Relaxed surfaces of TlCd4O4 (I4/m)

Miller indices refer to the conventional cell with roughly a = 7.6 Å, c = 4.7 Å. A slab's termination, or an adsorbate's site, needn't be the most stable one. Unless it was free, the lattice is the bulk crystal's, which may come from another functional.

A (112) slab (20 Cd, 20 O and 5 Tl atoms), relaxed in PBEsol:
45
Lattice="5.9561 0 0 0 10.9927 0 0 0 24.8391" pbc="T T F"
Tl 5.544 0.416 6.93
Cd 4.585 5.035 7.696
O 4.27 9.765 7.731
O 5.126 2.97 7.808
Cd 4.979 7.766 7.864
Cd 1.138 2.89 8.579
O 1.063 8.322 8.688
Cd 2.549 9.961 8.957
Cd 2.243 6.599 9.108
O 2.381 1.184 9.192
O 2.632 4.434 9.162
Cd 4.061 2.513 9.715
O 4.099 7.696 10.079
Cd 0.146 8.533 10.728
O 0.115 2.788 10.776
Tl 4.889 5.542 10.898
Cd 1.45 1.08 11.243
O 1.392 6.549 11.311
O 1.829 9.895 11.317
Cd 1.824 4.312 11.356
O 3.151 2.558 11.943
Cd 3.086 8.073 11.977
Tl 4.188 0 12.42
Cd 5.291 2.919 12.862
O 5.225 8.435 12.896
O 0.591 1.098 13.522
O 1.028 4.443 13.528
Cd 0.596 6.681 13.483
Cd 0.97 9.912 13.596
Tl 3.488 5.451 13.941
Cd 2.274 2.46 14.111
O 2.306 8.205 14.063
O 4.278 3.297 14.76
Cd 4.315 8.48 15.124
O 0.039 9.808 15.647
Cd 0.177 4.393 15.731
O 5.744 6.559 15.677
Cd 5.827 1.031 15.882
O 1.357 2.67 16.151
Cd 1.282 8.103 16.26
Cd 3.397 3.226 16.975
O 3.25 8.023 17.031
O 4.107 1.228 17.108
Cd 3.791 5.958 17.143
Tl 2.832 10.576 17.909
